Relaxed structures from a DFT study of these cases:
- MoF6 adsorbed on a full inhibitor layer of pyridine (bound by pyridine → C5H4N* + ½ H2; 4.5 per nm²) on bare TiN(100)
- the reaction MoF6 → MoF5* + F* at a full inhibitor layer of pyridine (bound by pyridine → C5H4N* + ½ H2; 4.5 per nm²) on bare TiN(100)
- the reaction [C5H4N]* + MoF6 → F* + [C5H4N]MoF5* at a full inhibitor layer of pyridine (bound by pyridine → C5H4N* + ½ H2; 4.5 per nm²) on bare TiN(100)
- MoF6 adsorbed on a full inhibitor layer of pyridine (bound by pyridine → C5H4N* + ½ H2; 4.5 per nm²), less one molecule per cell, on bare TiN(100)
- the reaction MoF6 → MoF5* + F* at a full inhibitor layer of pyridine (bound by pyridine → C5H4N* + ½ H2; 4.5 per nm²), less one molecule per cell, on bare TiN(100)
- the reaction MoF6 → MoF6* (between the inhibitors) at a full inhibitor layer of pyridine (bound by pyridine → C5H4N* + ½ H2; 4.5 per nm²), less one molecule per cell, on bare TiN(100)
- the reaction [C5H4N]* + MoF6 → F* + [C5H4N]MoF5* at a full inhibitor layer of pyridine (bound by pyridine → C5H4N* + ½ H2; 4.5 per nm²), less one molecule per cell, on bare TiN(100)

They can include metastable forms and reference structures, such as a clean host or a free molecule. Learned potentials proposed many of the starting structures, and made any amorphous part.

A slab (C35F6H28MoN87Ti80, net moment 1 μB), relaxed in r2SCAN+rVV10 with the first 80 atoms held:
237
Lattice="13.3585 0 0 0 13.3585 0 0 0 27.5" pbc="T T F"
N 0 0 6
N 6.679 0 6
Ti 4.676 0.668 6
Ti 11.355 0.668 6
N 2.672 1.336 6
N 9.351 1.336 6
Ti 0.668 2.004 6
Ti 7.347 2.004 6
N 5.343 2.672 6
N 12.023 2.672 6
Ti 3.34 3.34 6
Ti 10.019 3.34 6
N 1.336 4.008 6
N 8.015 4.008 6
Ti 6.011 4.676 6
Ti 12.691 4.676 6
N 4.008 5.343 6
N 10.687 5.343 6
Ti 2.004 6.011 6
Ti 8.683 6.011 6
N 0 6.679 6
N 6.679 6.679 6
Ti 4.676 7.347 6
Ti 11.355 7.347 6
N 2.672 8.015 6
N 9.351 8.015 6
Ti 0.668 8.683 6
Ti 7.347 8.683 6
N 5.343 9.351 6
N 12.023 9.351 6
Ti 3.34 10.019 6
Ti 10.019 10.019 6
N 1.336 10.687 6
N 8.015 10.687 6
Ti 6.011 11.355 6
Ti 12.691 11.355 6
N 4.008 12.023 6
N 10.687 12.023 6
Ti 2.004 12.691 6
Ti 8.683 12.691 6
Ti 0 0 8.112
Ti 6.679 0 8.112
N 4.676 0.668 8.112
N 11.355 0.668 8.112
Ti 2.672 1.336 8.112
Ti 9.351 1.336 8.112
N 0.668 2.004 8.112
N 7.347 2.004 8.112
Ti 5.343 2.672 8.112
Ti 12.023 2.672 8.112
N 3.34 3.34 8.112
N 10.019 3.34 8.112
Ti 1.336 4.008 8.112
Ti 8.015 4.008 8.112
N 6.011 4.676 8.112
N 12.691 4.676 8.112
Ti 4.008 5.343 8.112
Ti 10.687 5.343 8.112
N 2.004 6.011 8.112
N 8.683 6.011 8.112
Ti 0 6.679 8.112
Ti 6.679 6.679 8.112
N 4.676 7.347 8.112
N 11.355 7.347 8.112
Ti 2.672 8.015 8.112
Ti 9.351 8.015 8.112
N 0.668 8.683 8.112
N 7.347 8.683 8.112
Ti 5.343 9.351 8.112
Ti 12.023 9.351 8.112
N 3.34 10.019 8.112
N 10.019 10.019 8.112
Ti 1.336 10.687 8.112
Ti 8.015 10.687 8.112
N 6.011 11.355 8.112
N 12.691 11.355 8.112
Ti 4.008 12.023 8.112
Ti 10.687 12.023 8.112
N 2.004 12.691 8.112
N 8.683 12.691 8.112
Ti 4.681 0.657 10.24
Ti 11.369 0.673 10.227
Ti 7.329 2.004 10.227
Ti 10.024 3.351 10.234
N 8.023 4.014 10.248
Ti 6.029 4.667 10.228
Ti 12.718 4.672 10.229
N 10.688 5.349 10.248
Ti 1.98 6.008 10.236
Ti 8.657 6.036 10.221
N 6.67 6.675 10.246
N 13.355 6.678 10.243
Ti 4.672 7.337 10.237
Ti 11.355 7.347 10.232
Ti 0.683 8.646 10.205
Ti 7.353 8.68 10.24
N 12.017 9.355 10.238
Ti 3.345 10.013 10.231
Ti 9.987 10.044 10.222
N 1.334 10.689 10.234
Ti 6.025 11.373 10.246
Ti 12.668 11.376 10.214
N 10.681 12.034 10.246
Ti 2.007 12.726 10.229
Ti 8.68 12.673 10.24
N 6.684 0.002 10.256
N 13.356 0 10.253
N 2.674 1.332 10.26
N 9.351 1.337 10.252
Ti 0.659 1.992 10.254
N 5.337 2.668 10.256
N 12.027 2.679 10.251
Ti 3.328 3.304 10.254
N 1.34 3.994 10.265
N 4.001 5.328 10.258
N 2.677 8.006 10.251
N 9.354 8.027 10.25
N 5.344 9.352 10.257
N 8.004 10.684 10.262
N 4.008 12.017 10.254
N 4.688 0.659 12.237
Ti 9.357 1.35 12.241
Ti 3.999 5.328 12.25
Ti 10.694 5.359 12.237
N 0.65 8.723 12.248
Ti 12.021 9.354 12.216
Ti 1.341 10.68 12.207
N 11.341 0.71 12.292
N 0.687 1.957 12.313
N 7.396 2.045 12.258
N 5.981 4.642 12.286
N 12.679 4.724 12.277
N 2.014 5.969 12.302
N 8.722 6.047 12.263
N 7.305 8.646 12.286
Ti 5.327 9.341 12.252
N 10.047 10.046 12.288
N 12.707 11.316 12.263
N 1.958 12.661 12.287
Ti 6.691 0.006 12.439
Ti 5.35 2.667 12.386
Ti 12.012 2.684 12.427
N 3.338 3.325 12.444
N 10.025 3.356 12.413
Ti 1.329 3.989 12.402
Ti 8.034 4.03 12.365
Ti 0.001 6.701 12.423
Ti 6.661 6.668 12.42
N 4.667 7.331 12.412
N 11.356 7.359 12.409
Ti 2.666 8.006 12.372
Ti 9.359 8.034 12.366
N 3.327 10.013 12.401
Ti 7.995 10.674 12.444
N 6.009 11.348 12.428
Ti 3.999 12.003 12.371
Ti 10.674 12.021 12.419
N 8.684 12.699 12.415
Ti 13.332 13.34 12.385
Ti 2.684 1.307 12.459
C 6.497 0.88 14.442
N 5.797 2.057 14.425
N 7.808 4.77 14.417
C 7.053 5.914 14.439
C 0.716 7.183 14.448
N 1.972 7.726 14.424
N 9.074 8.716 14.436
N 3.637 12.598 14.418
C 3.135 0.51 14.484
C 12.731 3.091 14.453
N 0.602 3.694 14.457
C 8.264 9.822 14.472
C 11.421 12.326 14.452
N 12.65 12.925 14.45
H 8.905 3.352 15.439
H 10.144 7.264 15.439
H 3.613 8.452 15.45
H 4.319 10.898 15.371
H 0.895 0.299 15.514
C 5.574 2.749 15.547
H 5.007 3.671 15.46
C 8.309 4.254 15.545
H 2.161 4.538 15.538
C 3.933 11.902 15.524
C 1.194 4.047 15.605
C 2.602 8.067 15.557
C 9.495 8.127 15.56
C 13.296 13.162 15.596
C 7.05 0.47 15.655
H 11.154 2.334 15.693
C 12.117 2.836 15.678
C 6.724 6.459 15.678
H 12.463 6.589 15.731
C 0.093 7.036 15.688
H 6.09 7.338 15.724
C 7.754 10.202 15.718
H 9.889 11.494 15.694
C 10.862 11.969 15.679
H 7.672 12.94 15.676
C 3.017 1.085 15.753
H 2.668 2.106 15.844
H 7.037 11.014 15.766
C 6.822 1.185 16.827
C 6.046 2.332 16.781
C 0.616 3.805 16.843
C 8.057 4.81 16.788
C 2.018 7.927 16.802
C 9.105 8.557 16.817
C 3.779 12.427 16.794
C 12.784 12.804 16.832
C 3.336 0.381 16.907
C 12.735 3.185 16.876
C 7.221 5.914 16.857
C 0.732 7.408 16.865
C 8.174 9.583 16.892
C 11.54 12.195 16.874
F 3.967 5.099 17.006
H 5.837 2.922 17.663
H 1.133 4.112 17.743
H 8.46 4.352 17.682
H 9.476 8.056 17.701
H 2.574 8.175 17.696
H 4.026 11.829 17.662
H 13.356 13.011 17.728
H 7.244 0.849 17.769
H 12.255 2.975 17.827
H 6.951 6.34 17.815
H 0.257 7.261 17.827
H 11.101 11.896 17.82
H 3.247 0.864 17.875
H 7.784 9.901 17.853
F 4.553 6.933 18.689
F 3.34 3.365 18.863
Mo 3.942 5.161 18.905
F 2.132 5.758 18.873
F 5.751 4.557 18.997
F 3.878 5.14 20.748

A slab (C35H28N87Ti80), relaxed in r2SCAN+rVV10 with the first 80 atoms held:
230
Lattice="13.3585 0 0 0 13.3585 0 0 0 25" pbc="T T F"
N 0 0 6
N 6.679 0 6
Ti 4.676 0.668 6
Ti 11.355 0.668 6
N 2.672 1.336 6
N 9.351 1.336 6
Ti 0.668 2.004 6
Ti 7.347 2.004 6
N 5.343 2.672 6
N 12.023 2.672 6
Ti 3.34 3.34 6
Ti 10.019 3.34 6
N 1.336 4.008 6
N 8.015 4.008 6
Ti 6.011 4.676 6
Ti 12.691 4.676 6
N 4.008 5.343 6
N 10.687 5.343 6
Ti 2.004 6.011 6
Ti 8.683 6.011 6
N 0 6.679 6
N 6.679 6.679 6
Ti 4.676 7.347 6
Ti 11.355 7.347 6
N 2.672 8.015 6
N 9.351 8.015 6
Ti 0.668 8.683 6
Ti 7.347 8.683 6
N 5.343 9.351 6
N 12.023 9.351 6
Ti 3.34 10.019 6
Ti 10.019 10.019 6
N 1.336 10.687 6
N 8.015 10.687 6
Ti 6.011 11.355 6
Ti 12.691 11.355 6
N 4.008 12.023 6
N 10.687 12.023 6
Ti 2.004 12.691 6
Ti 8.683 12.691 6
Ti 0 0 8.112
Ti 6.679 0 8.112
N 4.676 0.668 8.112
N 11.355 0.668 8.112
Ti 2.672 1.336 8.112
Ti 9.351 1.336 8.112
N 0.668 2.004 8.112
N 7.347 2.004 8.112
Ti 5.343 2.672 8.112
Ti 12.023 2.672 8.112
N 3.34 3.34 8.112
N 10.019 3.34 8.112
Ti 1.336 4.008 8.112
Ti 8.015 4.008 8.112
N 6.011 4.676 8.112
N 12.691 4.676 8.112
Ti 4.008 5.343 8.112
Ti 10.687 5.343 8.112
N 2.004 6.011 8.112
N 8.683 6.011 8.112
Ti 0 6.679 8.112
Ti 6.679 6.679 8.112
N 4.676 7.347 8.112
N 11.355 7.347 8.112
Ti 2.672 8.015 8.112
Ti 9.351 8.015 8.112
N 0.668 8.683 8.112
N 7.347 8.683 8.112
Ti 5.343 9.351 8.112
Ti 12.023 9.351 8.112
N 3.34 10.019 8.112
N 10.019 10.019 8.112
Ti 1.336 10.687 8.112
Ti 8.015 10.687 8.112
N 6.011 11.355 8.112
N 12.691 11.355 8.112
Ti 4.008 12.023 8.112
Ti 10.687 12.023 8.112
N 2.004 12.691 8.112
N 8.683 12.691 8.112
Ti 4.681 0.657 10.237
Ti 11.37 0.673 10.229
Ti 7.33 2.002 10.228
N 5.338 2.669 10.25
Ti 10.025 3.35 10.235
N 8.023 4.012 10.243
Ti 6.03 4.669 10.226
Ti 12.718 4.673 10.23
N 10.688 5.348 10.249
Ti 1.979 6.01 10.236
Ti 8.658 6.036 10.223
N 6.671 6.676 10.244
N 13.354 6.677 10.241
Ti 4.673 7.339 10.239
Ti 11.355 7.346 10.234
N 2.677 8.007 10.247
N 9.353 8.026 10.249
Ti 0.682 8.647 10.207
Ti 7.353 8.679 10.243
N 12.016 9.354 10.239
Ti 3.344 10.013 10.229
Ti 9.987 10.044 10.223
N 1.333 10.689 10.233
Ti 6.027 11.375 10.249
Ti 12.667 11.375 10.214
N 4.009 12.017 10.248
N 10.681 12.034 10.244
Ti 2.007 12.726 10.23
Ti 8.68 12.674 10.243
N 6.685 0.001 10.257
N 13.356 0 10.253
N 2.674 1.332 10.26
N 9.351 1.337 10.253
Ti 0.658 1.991 10.257
N 12.028 2.679 10.252
Ti 3.328 3.304 10.256
N 1.34 3.995 10.26
N 4.001 5.329 10.256
N 5.345 9.353 10.257
N 8.005 10.685 10.261
N 4.688 0.66 12.238
Ti 9.358 1.347 12.241
Ti 3.998 5.333 12.241
Ti 10.693 5.359 12.237
Ti 5.33 9.339 12.25
Ti 12.02 9.352 12.216
Ti 1.341 10.681 12.205
N 11.342 0.709 12.293
N 0.687 1.962 12.318
N 7.391 2.04 12.267
Ti 8.033 4.028 12.35
N 5.984 4.647 12.289
N 12.68 4.719 12.282
N 2.017 5.975 12.303
N 8.719 6.042 12.27
N 7.307 8.648 12.29
N 0.652 8.72 12.258
N 10.046 10.044 12.29
N 12.705 11.317 12.269
N 1.961 12.66 12.291
Ti 6.689 0.018 12.44
Ti 5.348 2.67 12.364
Ti 12.017 2.689 12.425
N 3.339 3.329 12.445
N 10.025 3.355 12.417
Ti 1.33 3.985 12.383
Ti 0.005 6.7 12.411
Ti 6.664 6.66 12.414
N 4.668 7.332 12.416
N 11.354 7.358 12.411
Ti 2.664 8.009 12.36
Ti 9.355 8.035 12.361
N 3.329 10.014 12.402
Ti 7.992 10.677 12.44
N 6.009 11.347 12.429
Ti 4.003 12 12.354
Ti 10.675 12.022 12.412
N 8.683 12.702 12.419
Ti 13.331 13.341 12.381
Ti 2.688 1.303 12.451
N 5.768 2.082 14.424
N 7.808 4.752 14.417
N 1.97 7.724 14.435
N 9.07 8.722 14.44
N 3.662 12.588 14.407
C 3.136 0.492 14.488
C 6.468 0.901 14.467
C 12.747 3.095 14.472
N 0.621 3.7 14.456
C 7.065 5.908 14.457
C 0.715 7.167 14.454
C 8.265 9.835 14.475
C 11.403 12.342 14.452
N 12.639 12.93 14.455
H 4.372 10.882 15.321
H 8.933 3.328 15.397
H 4.969 3.716 15.395
H 10.16 7.286 15.439
H 0.888 0.282 15.521
C 5.528 2.793 15.528
C 8.342 4.23 15.525
H 2.193 4.555 15.484
H 3.585 8.502 15.456
C 3.962 11.873 15.498
C 1.231 4.059 15.59
C 2.585 8.091 15.566
C 9.513 8.15 15.563
C 13.282 13.16 15.603
C 6.995 0.518 15.705
C 12.162 2.848 15.718
C 6.783 6.448 15.714
H 12.461 6.578 15.739
C 0.089 7.031 15.698
C 7.777 10.227 15.727
H 9.851 11.548 15.693
C 10.832 12.007 15.682
C 2.992 1.029 15.773
H 11.201 2.344 15.756
H 6.181 7.35 15.774
H 7.063 11.042 15.776
H 7.615 12.989 15.756
H 2.607 2.036 15.877
C 5.978 2.403 16.777
C 0.681 3.826 16.84
C 8.14 4.785 16.779
C 1.991 7.97 16.811
C 9.151 8.599 16.823
C 3.781 12.361 16.778
C 12.762 12.814 16.839
C 3.303 0.301 16.912
C 6.75 1.252 16.86
C 12.8 3.201 16.902
C 7.315 5.897 16.876
C 0.708 7.437 16.873
C 8.221 9.627 16.902
C 11.505 12.228 16.879
H 5.753 3.01 17.644
H 4.03 11.749 17.636
H 1.215 4.136 17.729
H 8.593 4.329 17.65
H 9.549 8.114 17.705
H 2.52 8.291 17.699
H 13.337 13.012 17.736
H 7.159 0.931 17.813
H 7.11 6.347 17.842
H 0.202 7.332 17.827
H 11.054 11.942 17.824
H 3.175 0.742 17.896
H 12.338 2.991 17.862
H 7.858 9.969 17.867

A slab (C35F6H28MoN87Ti80), relaxed in r2SCAN+rVV10 with the first 80 atoms held:
237
Lattice="13.3585 0 0 0 13.3585 0 0 0 27.5" pbc="T T F"
N 0 0 6
N 6.679 0 6
Ti 4.676 0.668 6
Ti 11.355 0.668 6
N 2.672 1.336 6
N 9.351 1.336 6
Ti 0.668 2.004 6
Ti 7.347 2.004 6
N 5.343 2.672 6
N 12.023 2.672 6
Ti 3.34 3.34 6
Ti 10.019 3.34 6
N 1.336 4.008 6
N 8.015 4.008 6
Ti 6.011 4.676 6
Ti 12.691 4.676 6
N 4.008 5.343 6
N 10.687 5.343 6
Ti 2.004 6.011 6
Ti 8.683 6.011 6
N 0 6.679 6
N 6.679 6.679 6
Ti 4.676 7.347 6
Ti 11.355 7.347 6
N 2.672 8.015 6
N 9.351 8.015 6
Ti 0.668 8.683 6
Ti 7.347 8.683 6
N 5.343 9.351 6
N 12.023 9.351 6
Ti 3.34 10.019 6
Ti 10.019 10.019 6
N 1.336 10.687 6
N 8.015 10.687 6
Ti 6.011 11.355 6
Ti 12.691 11.355 6
N 4.008 12.023 6
N 10.687 12.023 6
Ti 2.004 12.691 6
Ti 8.683 12.691 6
Ti 0 0 8.112
Ti 6.679 0 8.112
N 4.676 0.668 8.112
N 11.355 0.668 8.112
Ti 2.672 1.336 8.112
Ti 9.351 1.336 8.112
N 0.668 2.004 8.112
N 7.347 2.004 8.112
Ti 5.343 2.672 8.112
Ti 12.023 2.672 8.112
N 3.34 3.34 8.112
N 10.019 3.34 8.112
Ti 1.336 4.008 8.112
Ti 8.015 4.008 8.112
N 6.011 4.676 8.112
N 12.691 4.676 8.112
Ti 4.008 5.343 8.112
Ti 10.687 5.343 8.112
N 2.004 6.011 8.112
N 8.683 6.011 8.112
Ti 0 6.679 8.112
Ti 6.679 6.679 8.112
N 4.676 7.347 8.112
N 11.355 7.347 8.112
Ti 2.672 8.015 8.112
Ti 9.351 8.015 8.112
N 0.668 8.683 8.112
N 7.347 8.683 8.112
Ti 5.343 9.351 8.112
Ti 12.023 9.351 8.112
N 3.34 10.019 8.112
N 10.019 10.019 8.112
Ti 1.336 10.687 8.112
Ti 8.015 10.687 8.112
N 6.011 11.355 8.112
N 12.691 11.355 8.112
Ti 4.008 12.023 8.112
Ti 10.687 12.023 8.112
N 2.004 12.691 8.112
N 8.683 12.691 8.112
Ti 4.677 0.659 10.233
Ti 11.373 0.669 10.226
N 9.352 1.337 10.248
Ti 0.665 1.995 10.249
Ti 7.331 2.002 10.226
N 5.338 2.667 10.243
N 12.028 2.678 10.248
Ti 3.329 3.306 10.246
Ti 10.024 3.351 10.233
N 8.024 4.014 10.243
Ti 6.031 4.668 10.22
Ti 12.712 4.668 10.225
N 4.002 5.33 10.247
N 10.689 5.357 10.249
Ti 1.977 6.01 10.228
Ti 8.659 6.038 10.226
N -0.001 6.687 10.247
N 6.672 6.675 10.24
Ti 4.678 7.339 10.232
Ti 11.364 7.374 10.244
Ti 0.661 8.688 10.239
Ti 7.36 8.681 10.231
Ti 3.312 10.019 10.218
Ti 10.016 10.035 10.245
N 1.333 10.688 10.248
Ti 12.685 11.331 10.241
Ti 6.025 11.376 10.24
N 4.005 12.017 10.245
Ti 1.99 12.699 10.238
Ti 8.676 12.675 10.23
N 6.683 0.003 10.254
N 2.671 1.323 10.259
N 1.339 3.995 10.254
N 2.67 8.009 10.254
N 9.356 8.028 10.259
N 5.338 9.356 10.251
N 12.014 9.351 10.286
N 8.013 10.684 10.255
N 10.688 12.03 10.253
N 13.351 13.35 10.26
N 4.689 0.662 12.228
Ti 9.359 1.354 12.236
Ti 3.994 5.329 12.233
Ti 10.691 5.362 12.234
N 0.654 8.723 12.241
Ti 5.345 9.337 12.237
N 11.341 0.726 12.267
N 0.688 1.955 12.315
N 7.391 2.042 12.264
N 5.981 4.64 12.269
N 12.682 4.723 12.276
N 2.028 5.96 12.276
N 8.714 6.045 12.282
N 7.296 8.646 12.256
N 3.353 10.008 12.346
N 10.04 10.043 12.31
N 12.693 11.321 12.273
Ti 4.016 12.002 12.345
N 1.962 12.675 12.259
Ti 6.689 0.026 12.44
Ti 5.347 2.671 12.358
Ti 12.014 2.697 12.42
N 3.339 3.324 12.438
N 10.025 3.357 12.416
Ti 1.339 3.976 12.376
Ti 8.036 4.027 12.35
Ti 0.023 6.679 12.4
Ti 6.649 6.652 12.408
N 4.668 7.334 12.413
N 11.35 7.339 12.393
Ti 2.697 8.011 12.373
Ti 9.329 8.034 12.381
Ti 7.985 10.703 12.423
N 6.007 11.352 12.416
Ti 10.657 12.025 12.419
N 8.681 12.705 12.412
Ti 13.334 13.35 12.39
Ti 2.693 1.309 12.457
Ti 12.013 9.339 12.488
Ti 1.328 10.685 12.499
F 1.395 10.759 14.275
N 5.738 2.081 14.41
N 0.635 3.695 14.442
N 7.761 4.729 14.414
C 6.961 5.845 14.443
C 0.823 7.157 14.374
N 2.038 7.712 14.401
N 8.872 8.7 14.426
C 8.15 9.864 14.43
C 11.329 12.481 14.423
N 3.662 12.575 14.38
N 12.598 12.986 14.432
C 3.135 0.472 14.481
C 6.445 0.907 14.464
C 12.749 3.118 14.456
F 12.031 9.169 14.513
H 4.279 10.817 15.262
H 8.904 3.336 15.42
H 4.878 3.691 15.373
H 0.873 0.239 15.512
C 5.443 2.773 15.514
C 8.253 4.199 15.537
H 2.228 4.507 15.478
H 12.635 6.245 15.531
H 9.652 7.103 15.467
H 3.666 8.377 15.529
C 3.9 11.816 15.453
C 1.254 4.031 15.578
C 0.126 6.916 15.589
C 2.667 7.96 15.6
C 9.09 8.025 15.552
C 7.563 10.263 15.63
H 6.913 11.13 15.633
H 9.667 11.902 15.637
C 10.666 12.321 15.635
C 13.218 13.236 15.584
C 6.928 0.512 15.715
H 11.171 2.424 15.732
C 12.146 2.901 15.697
C 6.538 6.301 15.692
H 5.872 7.156 15.742
C 2.947 0.974 15.771
H 7.555 12.991 15.782
H 2.558 1.977 15.894
F 0.437 9.958 16.345
Mo 12.492 8.71 16.581
C 3.673 12.265 16.741
C 5.842 2.365 16.773
C 0.693 3.812 16.825
C 7.932 4.692 16.792
C 2.099 7.666 16.801
C 8.619 8.456 16.784
C 7.812 9.577 16.817
C 11.299 12.612 16.84
C 12.609 13.054 16.815
C 3.21 0.205 16.898
C 6.624 1.224 16.87
C 12.789 3.239 16.883
C 7.016 5.731 16.868
C 0.766 7.153 16.861
F 11.322 7.287 16.973
F 11.058 9.877 16.982
H 5.571 2.95 17.642
H 3.857 11.614 17.585
H 1.23 4.103 17.718
H 8.36 4.24 17.677
H 2.655 7.835 17.715
H 8.883 7.905 17.675
H 13.166 13.254 17.722
H 6.994 0.889 17.834
H 12.312 3.055 17.84
H 6.703 6.117 17.832
H 0.434 6.652 17.762
H 7.386 9.922 17.754
H 10.788 12.444 17.781
H 3.041 0.612 17.89
F 12.802 8.828 18.464

A slab (C35F6H28MoN87Ti80), relaxed in r2SCAN+rVV10 with the first 80 atoms held:
237
Lattice="13.3585 0 0 0 13.3585 0 0 0 27.5" pbc="T T F"
N 0 0 6
N 6.679 0 6
Ti 4.676 0.668 6
Ti 11.355 0.668 6
N 2.672 1.336 6
N 9.351 1.336 6
Ti 0.668 2.004 6
Ti 7.347 2.004 6
N 5.343 2.672 6
N 12.023 2.672 6
Ti 3.34 3.34 6
Ti 10.019 3.34 6
N 1.336 4.008 6
N 8.015 4.008 6
Ti 6.011 4.676 6
Ti 12.691 4.676 6
N 4.008 5.343 6
N 10.687 5.343 6
Ti 2.004 6.011 6
Ti 8.683 6.011 6
N 0 6.679 6
N 6.679 6.679 6
Ti 4.676 7.347 6
Ti 11.355 7.347 6
N 2.672 8.015 6
N 9.351 8.015 6
Ti 0.668 8.683 6
Ti 7.347 8.683 6
N 5.343 9.351 6
N 12.023 9.351 6
Ti 3.34 10.019 6
Ti 10.019 10.019 6
N 1.336 10.687 6
N 8.015 10.687 6
Ti 6.011 11.355 6
Ti 12.691 11.355 6
N 4.008 12.023 6
N 10.687 12.023 6
Ti 2.004 12.691 6
Ti 8.683 12.691 6
Ti 0 0 8.112
Ti 6.679 0 8.112
N 4.676 0.668 8.112
N 11.355 0.668 8.112
Ti 2.672 1.336 8.112
Ti 9.351 1.336 8.112
N 0.668 2.004 8.112
N 7.347 2.004 8.112
Ti 5.343 2.672 8.112
Ti 12.023 2.672 8.112
N 3.34 3.34 8.112
N 10.019 3.34 8.112
Ti 1.336 4.008 8.112
Ti 8.015 4.008 8.112
N 6.011 4.676 8.112
N 12.691 4.676 8.112
Ti 4.008 5.343 8.112
Ti 10.687 5.343 8.112
N 2.004 6.011 8.112
N 8.683 6.011 8.112
Ti 0 6.679 8.112
Ti 6.679 6.679 8.112
N 4.676 7.347 8.112
N 11.355 7.347 8.112
Ti 2.672 8.015 8.112
Ti 9.351 8.015 8.112
N 0.668 8.683 8.112
N 7.347 8.683 8.112
Ti 5.343 9.351 8.112
Ti 12.023 9.351 8.112
N 3.34 10.019 8.112
N 10.019 10.019 8.112
Ti 1.336 10.687 8.112
Ti 8.015 10.687 8.112
N 6.011 11.355 8.112
N 12.691 11.355 8.112
Ti 4.008 12.023 8.112
Ti 10.687 12.023 8.112
N 2.004 12.691 8.112
N 8.683 12.691 8.112
Ti 4.675 0.66 10.232
Ti 11.371 0.671 10.225
N 9.352 1.341 10.247
Ti 7.33 2.004 10.225
N 5.337 2.669 10.246
N 12.028 2.682 10.25
Ti 10.025 3.357 10.235
N 8.024 4.017 10.244
Ti 6.031 4.669 10.223
Ti 12.716 4.676 10.244
Ti 1.969 6.009 10.237
Ti 8.663 6.042 10.234
N 6.673 6.674 10.242
Ti 4.68 7.335 10.229
Ti 11.365 7.363 10.237
N 2.671 8.006 10.242
Ti 0.67 8.677 10.223
Ti 7.36 8.676 10.231
N 5.338 9.354 10.247
Ti 3.311 10.021 10.215
Ti 10.005 10.038 10.235
N 1.334 10.685 10.249
N 8.011 10.685 10.246
Ti 12.693 11.342 10.228
Ti 6.026 11.377 10.236
N 4.005 12.017 10.237
N 10.688 12.031 10.248
Ti 1.991 12.698 10.238
Ti 8.675 12.68 10.224
N 6.681 0.005 10.251
N 2.673 1.322 10.266
Ti 0.668 1.995 10.253
Ti 3.327 3.306 10.256
N 1.338 3.994 10.265
N 3.998 5.33 10.253
N 10.691 5.358 10.257
N 13.357 6.683 10.266
N 9.357 8.029 10.268
N 12.015 9.352 10.258
N 13.352 13.353 10.255
N 4.691 0.659 12.232
Ti 9.355 1.35 12.235
Ti 3.991 5.335 12.238
N 0.663 8.697 12.241
Ti 5.348 9.332 12.229
N 12.7 11.326 12.239
N 11.336 0.718 12.28
N 0.689 1.942 12.298
N 7.39 2.044 12.263
N 5.979 4.643 12.278
N 12.69 4.728 12.311
Ti 10.699 5.38 12.252
N 2.02 5.967 12.305
N 8.717 6.052 12.289
N 11.352 7.355 12.345
Ti 2.669 8.029 12.345
N 7.298 8.645 12.261
N 3.348 10.01 12.348
N 10.033 10.045 12.307
Ti 4.012 11.984 12.33
N 1.961 12.666 12.272
Ti 6.685 0.03 12.435
Ti 5.347 2.676 12.36
Ti 11.993 2.693 12.413
N 10.024 3.358 12.418
Ti 1.334 3.959 12.395
Ti 8.041 4.027 12.352
Ti 6.654 6.647 12.416
N 4.669 7.334 12.394
Ti 9.317 8.051 12.405
Ti 12.018 9.351 12.375
Ti 7.987 10.712 12.402
N 6.005 11.352 12.401
Ti 10.656 12.031 12.416
N 8.681 12.708 12.408
Ti 13.332 13.352 12.384
Ti 2.71 1.288 12.476
N 3.338 3.317 12.45
Ti 0.037 6.686 12.507
Ti 1.327 10.687 12.523
F 12.189 9.276 14.324
F 1.326 10.704 14.31
N 5.748 2.087 14.413
C 12.727 3.003 14.448
N 7.784 4.729 14.414
N 2.108 7.764 14.389
C 8.087 9.921 14.411
C 11.393 12.36 14.427
N 3.684 12.495 14.367
N 12.636 12.924 14.426
C 3.196 0.404 14.513
C 6.462 0.916 14.468
N 0.646 3.502 14.459
C 6.985 5.846 14.454
N 8.816 8.763 14.503
C 0.865 7.112 14.551
F 11.491 6.845 15.123
H 3.924 8.366 15.105
H 4.284 10.695 15.167
H 8.959 3.349 15.397
H 4.904 3.709 15.37
C 2.998 7.848 15.351
H 6.776 11.253 15.447
C 3.942 11.696 15.406
H 0.948 0.136 15.479
C 5.47 2.792 15.513
H 2.332 4.002 15.53
C 8.305 4.206 15.527
C 7.427 10.392 15.543
C 1.323 3.607 15.604
C 10.835 11.972 15.642
C 13.322 13.059 15.562
C 6.979 0.546 15.714
H 11.123 2.284 15.675
C 12.131 2.687 15.669
C 6.595 6.309 15.711
H 9.533 7.249 15.701
C 8.966 8.169 15.687
H 9.861 11.499 15.651
C 3.095 0.867 15.828
C 0.722 6.41 15.814
H 5.937 7.169 15.774
H 7.622 13.035 15.782
H 13.343 5.625 15.911
H 2.764 1.878 16.003
Mo 12.637 8.088 15.97
F 0.622 9.219 16.497
C 2.85 7.233 16.61
F 11.272 9.185 16.711
C 3.784 12.109 16.714
C 5.893 2.402 16.77
C 0.78 3.26 16.832
C 8.012 4.704 16.787
C 1.738 6.467 16.806
C 7.61 9.789 16.786
C 11.547 12.111 16.83
C 12.818 12.659 16.788
C 3.379 0.061 16.922
C 6.689 1.27 16.865
C 12.828 2.812 16.866
C 7.098 5.742 16.879
C 8.424 8.676 16.861
H 3.629 7.329 17.356
H 3.982 11.427 17.531
H 5.637 2.998 17.636
F 12.44 7.182 17.646
H 1.375 3.355 17.732
H 8.463 4.257 17.663
H 1.604 5.899 17.72
H 7.128 10.189 17.673
H 0.07 12.766 17.676
H 7.084 0.954 17.826
H 12.362 2.542 17.808
H 6.808 6.134 17.849
H 8.637 8.176 17.797
H 11.125 11.755 17.763
H 3.275 0.452 17.929
